Relaxed structures from a DFT study of the aqueous cleavage of the Si-F bond of Si(OH)F2-F by water; 3 further explicit waters

They can include metastable forms and fragments. Learned potentials proposed many of the starting structures.

The reactants' complex (3 F, 9 H, 5 O and 1 Si atoms, singlet), relaxed in B3LYP-D4 in a continuum of water:
18
pbc="F F F"
O -1.8 0.332 1.46
Si -0.741 -0.53 2.252
F -1.212 -0.718 3.759
F -0.521 -1.996 1.671
F 0.713 0.116 2.321
O 1.204 1.817 -0.498
O 1.754 -0.908 -0.824
O -1.411 0.981 -0.948
O -0.722 -1.509 -1.826
H -1.671 0.612 0.465
H 1.313 2.175 0.398
H 1.679 2.434 -1.076
H 1.972 -1.305 0.034
H 1.638 0.052 -0.643
H -0.519 1.393 -0.891
H -1.244 0.103 -1.378
H -0.637 -1.654 -2.78
H 0.204 -1.394 -1.496

The products' complex (3 F, 9 H, 5 O and 1 Si atoms, singlet), relaxed in B3LYP-D4 in a continuum of water:
18
pbc="F F F"
O 0.226 1.41 0.398
Si 1.56 1.402 -0.505
F 1.187 2.223 -1.828
F 2.722 2.27 0.173
F 0.686 -2.01 -1.42
O -2.239 0.638 -0.838
O -1.224 -1.706 -0.085
O -0.178 -0.554 2.162
O 2.2 -0.025 -0.842
H 0.105 0.726 1.115
H -2.247 0.801 -1.794
H -0.884 -1.424 0.802
H -0.252 -1.88 -0.777
H -1.685 -0.887 -0.437
H 0.622 -0.947 2.55
H -0.761 -0.358 2.914
H 1.626 -0.811 -1.088
H -1.465 1.133 -0.5

An intermediate (3 F, 9 H, 5 O and 1 Si atoms, singlet), relaxed in B3LYP-D4 in a continuum of water:
18
pbc="F F F"
O 0.188 -1.406 -0.928
Si 0.274 -1.631 0.742
F -0.548 -2.859 1.445
F 1.625 -2.652 0.573
F -1.108 -0.647 0.907
O 1.35 1.917 0.38
O -0.024 1.105 -1.622
O -2.371 1.273 -0.609
O 1.13 -0.541 1.681
H 0.865 -1.888 -1.427
H -2.153 0.543 0.008
H 0.919 2.633 0.872
H 0.086 0.105 -1.479
H 0.545 1.528 -0.868
H -0.998 1.273 -1.344
H -3.103 0.942 -1.155
H 2.042 -0.814 1.864
H 1.28 1.119 0.958

An intermediate (3 F, 9 H, 5 O and 1 Si atoms, singlet), relaxed in B3LYP-D4 in a continuum of water:
18
pbc="F F F"
O -3.269 -1.116 -0.796
Si -2.233 -0.794 0.455
F -1.641 -2.364 0.402
F -2.738 -1.011 1.995
F -2.67 0.838 0.528
O 0.377 2.045 -0.034
O 1.559 -1.506 -0.057
O 2.87 0.906 -0.406
O -0.614 -0.259 0.221
H -3.809 -0.361 -1.073
H 1.321 1.774 -0.141
H 0.349 2.592 0.767
H 2.137 -0.723 -0.233
H 1.615 -2.057 -0.854
H 3.277 1.077 -1.271
H 3.566 1.102 0.242
H 0.214 -0.874 0.102
H -0.31 0.731 0.152
